Relaxed structures from a DFT study of these cases:
- the sublimation Ti2(OiPr)6Cl2(s) → Ti2(OiPr)6Cl2(g); molecular crystal, 4 formula units per primitive cell
- the sublimation 1/2 Ti2(OiPr)6Cl2(s) → TiC9ClH21O3(g); molecular crystal, 4 formula units per primitive cell
- gaseous Ti2(OiPr)6Cl2 in the saturated vapor over solid Ti2(OiPr)6Cl2; molecular crystal, 4 formula units per primitive cell
- gaseous TiC9ClH21O3 in the saturated vapor over solid Ti2(OiPr)6Cl2; molecular crystal, 4 formula units per primitive cell
- gaseous TiC9ClH21O3, the monomer of Ti2(OiPr)6Cl2; 4 formula units per primitive cell

They can include metastable forms, forms that only their symmetry keeps from distorting, and reference structures, such as a clean host or a free molecule. Many lattices were held, and may come from another functional.

The crystal (TiC9ClH21O3), relaxed in rev-vdW-DF2 with the lattice free:
{"group": "P4_32_12", "cell": {"a": 11.42, "c": 21.416}, "sites": [["C", "8b", 0.006, 0.923, 0.629], ["C", "8b", 0.0162, 0.9473, 0.4107], ["C", "8b", 0.0258, 0.6232, 0.7655], ["C", "8b", 0.0471, 0.5592, 0.9789], ["C", "8b", 0.0863, 0.3469, 0.0069], ["C", "8b", 0.1152, 0.8742, 0.8944], ["C", "8b", 0.123, 0.3291, 0.6201], ["C", "8b", 0.1998, 0.7147, 0.1672], ["C", "8b", 0.224, 0.2489, 0.6381], ["Cl", "8b", 0.1043, 0.2399, 0.7888], ["H", "8b", 0.0029, 0.6204, 0.8159], ["H", "8b", 0.003, 0.0947, 0.5855], ["H", "8b", 0.0047, 0.665, 0.523], ["H", "8b", 0.0177, 0.0697, 0.9579], ["H", "8b", 0.0397, 0.4466, 0.1785], ["H", "8b", 0.04, 0.8143, 0.8984], ["H", "8b", 0.0403, 0.8628, 0.3897], ["H", "8b", 0.045, 0.449, 0.4934], ["H", "8b", 0.0518, 0.1545, 0.1313], ["H", "8b", 0.0669, 0.2866, 0.5848], ["H", "8b", 0.0701, 0.3498, 0.6614], ["H", "8b", 0.0759, 0.6502, 0.9864], ["H", "8b", 0.0888, 0.6571, 0.3501], ["H", "8b", 0.0913, 0.3224, 0.9572], ["H", "8b", 0.1172, 0.844, 0.5592], ["H", "8b", 0.1283, 0.6568, 0.1522], ["H", "8b", 0.1439, 0.2883, 0.0338], ["H", "8b", 0.1614, 0.7931, 0.1892], ["H", "8b", 0.1642, 0.8191, 0.6372], ["H", "8b", 0.1683, 0.2476, 0.4526], ["H", "8b", 0.2069, 0.7781, 0.424], ["O", "8b", 0.0135, 0.7421, 0.7451], ["O", "8b", 0.0138, 0.9659, 0.6932], ["O", "8b", 0.145, 0.1797, 0.3332], ["Ti", "8b", 0.0655, 0.1283, 0.2667]]}

A free molecule (18 C, 2 Cl, 42 H, 6 O and 2 Ti atoms), relaxed in rev-vdW-DF2:
70
pbc="F F F"
H 4.258 -3.114 -1.945
H 2.823 -4.136 -2.244
H 4.273 -4.837 -1.475
H 4.796 -4.209 1.02
H 3.776 -2.974 1.808
H 4.891 -2.508 0.487
H -1.024 -2.479 -4.358
H -0.775 -0.918 -3.523
H -2.155 -1.961 -3.074
H -0.034 -4.555 -1.307
H -0.591 -4.697 -3
H -1.712 -4.122 -1.731
H -3.903 3.034 2.678
H -3.153 4.211 1.562
H -3.4 4.64 3.277
H -1.842 3.541 5.081
H -0.698 2.279 4.549
H -2.46 1.959 4.535
H -2.536 3.283 -2.996
H -2.175 1.585 -2.571
H -0.877 2.646 -3.188
H -0.607 4.7 -0.017
H -1.563 5.183 -1.449
H 0.073 4.492 -1.653
H -3.189 0.742 0.722
H -4.018 -0.825 0.52
H -2.679 -0.388 -0.577
H -1.687 -1.365 3.503
H -2.548 0.172 3.172
H -3.412 -1.387 3.037
H 2.487 -0.584 -2.171
H 2.981 1.06 -2.662
H 1.256 0.709 -2.362
H 3.89 0.867 1.047
H 4.039 -0.509 -0.092
H 4.606 1.117 -0.571
H 2.465 -4.384 0.22
H 0.821 -2.646 -2.671
H -0.994 4.051 2.818
H -2.362 2.994 -0.513
H -1.961 -2.048 1.137
H 2.281 1.975 -0.476
Cl 0.494 -3.078 1.978
Cl 1.49 2.63 2.12
O 2.26 -2.421 -0.287
O -0.323 -1.913 -1.124
O -1.427 2.232 2.007
O -0.51 2.101 -0.595
O -0.725 -0.417 1.214
O 1.431 0.258 0.244
C 3.645 -3.935 -1.541
C 4.209 -3.293 0.85
C -1.099 -1.961 -3.389
C -0.668 -4.096 -2.08
C -3.137 3.82 2.59
C -1.686 2.723 4.362
C -1.781 2.612 -2.559
C -0.852 4.44 -1.058
C -3.043 -0.317 0.459
C -2.447 -0.881 2.873
C 2.282 0.489 -2.031
C 3.833 0.568 -0.009
C 3.105 -3.565 -0.165
C -0.238 -2.659 -2.344
C -1.762 3.262 2.938
C -1.446 3.039 -1.136
C -2.056 -0.982 1.409
C 2.461 0.891 -0.573
Ti 0.775 -1.567 0.263
Ti -0.146 1.425 1.036

A free molecule (18 C, 2 Cl, 42 H, 6 O and 2 Ti atoms), relaxed in rev-vdW-DF2:
70
pbc="F F F"
H 3.694 -1.378 3.628
H 2.128 -1.955 4.254
H 3.309 -1.217 5.37
H 3.789 1.326 5.199
H 2.879 2.303 4.014
H 4.131 1.155 3.452
H -0.567 3.481 0.694
H 0.56 4.022 -0.582
H 0.47 4.911 0.966
H 3.677 2.851 1.216
H 3.06 4.529 1.272
H 3.087 3.635 -0.276
H -1.133 -4.568 -2.562
H 0.444 -4.015 -3.183
H -0.758 -4.705 -4.308
H -2.913 -3.361 -4.834
H -3.122 -1.74 -4.115
H -3.251 -3.198 -3.085
H -1.98 2.432 -1.755
H -3.309 2.359 -0.562
H -3.679 2.538 -2.302
H -4.42 -1.128 -1.525
H -5.17 0.369 -2.15
H -4.753 0.232 -0.417
H 1.549 1.268 -3.639
H 0.542 1.629 -2.209
H 0.065 0.32 -3.338
H 2.963 -0.977 -3.611
H 2.819 -2.03 -2.176
H 1.453 -1.885 -3.327
H -0.695 1.143 3.076
H -2.436 0.791 3.27
H -1.81 1.314 1.681
H -0.098 -1.259 3.891
H -1.827 -1.66 4.084
H -0.8 -2.657 3.017
H 1.482 0.402 4.823
H 1.368 2.907 2.172
H -0.702 -2.212 -4.499
H -2.732 0.259 -2.74
H 2.591 0.371 -1.585
H -2.265 -1.128 1.721
Cl 3.493 -0.975 0.695
Cl -1.65 -3.303 0.072
O 1.702 0.245 2.801
O 1.388 1.716 0.494
O -1.001 -1.872 -2.509
O -2.116 -0.026 -0.797
O 0.951 -0.645 -0.904
O -0.32 -0.82 1.167
C 2.893 -1.172 4.352
C 3.337 1.319 4.196
C 0.428 3.912 0.506
C 2.922 3.539 0.808
C -0.63 -4.082 -3.41
C -2.72 -2.749 -3.939
C -3.001 2.061 -1.577
C -4.433 -0.032 -1.438
C 0.917 0.822 -2.855
C 2.271 -1.341 -2.835
C -1.581 0.72 2.578
C -0.99 -1.633 3.368
C 2.296 0.208 4.094
C 1.518 3.014 1.079
C -1.223 -2.697 -3.648
C -3.051 0.545 -1.718
C 1.737 -0.165 -2.033
C -1.349 -0.736 2.195
Ti 1.438 0 1.049
Ti -0.867 -1.327 -0.811

A free molecule (9 C, 1 Cl, 21 H, 3 O and 1 Ti atoms), relaxed in rev-vdW-DF2:
35
pbc="F F F"
H 2.145 -0.637 -0.515
H 1.42 -2.126 -1.193
H 3.11 -2.138 -0.617
H 3.544 -1.983 1.973
H 2.133 -1.864 3.062
H 2.572 -0.482 2.016
H -2.095 -1.012 -3.303
H -0.713 -0.332 -2.401
H -2.229 0.603 -2.549
H -4.196 -1.608 -0.183
H -4.198 -1.806 -1.959
H -4.316 -0.174 -1.239
H 0.215 2.113 -1.297
H 0.057 3.844 -0.883
H -1.238 2.694 -0.44
H 2.526 2.457 1.674
H 2.449 1.961 -0.042
H 2.353 3.69 0.394
H 1.58 -3.229 1.044
H -1.886 -2.051 -1.027
H 0.172 3.288 1.548
Cl -1.897 -0.332 3.299
O 0.289 -1.661 1.161
O -1.932 -0.251 -0.029
O 0.207 1.268 1.287
C 2.103 -1.735 -0.425
C 2.524 -1.581 2.074
C -1.81 -0.408 -2.428
C -3.856 -1.168 -1.13
C -0.15 2.82 -0.536
C 2.06 2.675 0.702
C 1.626 -2.126 0.969
C -2.337 -1.046 -1.148
C 0.543 2.564 0.796
Ti -0.774 -0.227 1.344

A free molecule (9 C, 1 Cl, 21 H, 3 O and 1 Ti atoms), relaxed in rev-vdW-DF2:
35
pbc="F F F"
H 1.323 3.089 1.722
H 3.038 2.693 1.424
H 2.405 2.713 3.095
H 0.727 0.819 3.809
H 0.313 -0.443 2.617
H -0.303 1.222 2.404
H -2.424 -0.385 1.059
H -2.476 -0.896 -0.654
H -3.952 -0.274 0.143
H -2.744 2.609 -2.042
H -4.159 1.564 -1.726
H -2.695 0.882 -2.493
H 1.445 -2.236 0.522
H 0.912 -3.857 -0.014
H -0.299 -2.622 0.426
H 1.959 -2.075 -3.219
H 2.791 -1.94 -1.644
H 2.268 -3.541 -2.244
H 2.65 0.367 2.267
H -2.872 1.977 0.377
H -0.123 -2.838 -2.057
Cl 1.442 2.065 -2.456
O 1.592 0.666 0.553
O -1.076 1.405 -0.393
O 0.293 -0.913 -1.538
C 2.166 2.461 2.051
C 0.558 0.622 2.74
C -2.859 -0.163 0.074
C -3.059 1.6 -1.741
C 0.679 -2.782 -0.052
C 2.001 -2.474 -2.196
C 1.797 0.987 1.93
C -2.496 1.25 -0.369
C 0.66 -2.293 -1.495
Ti 0.517 0.74 -0.88
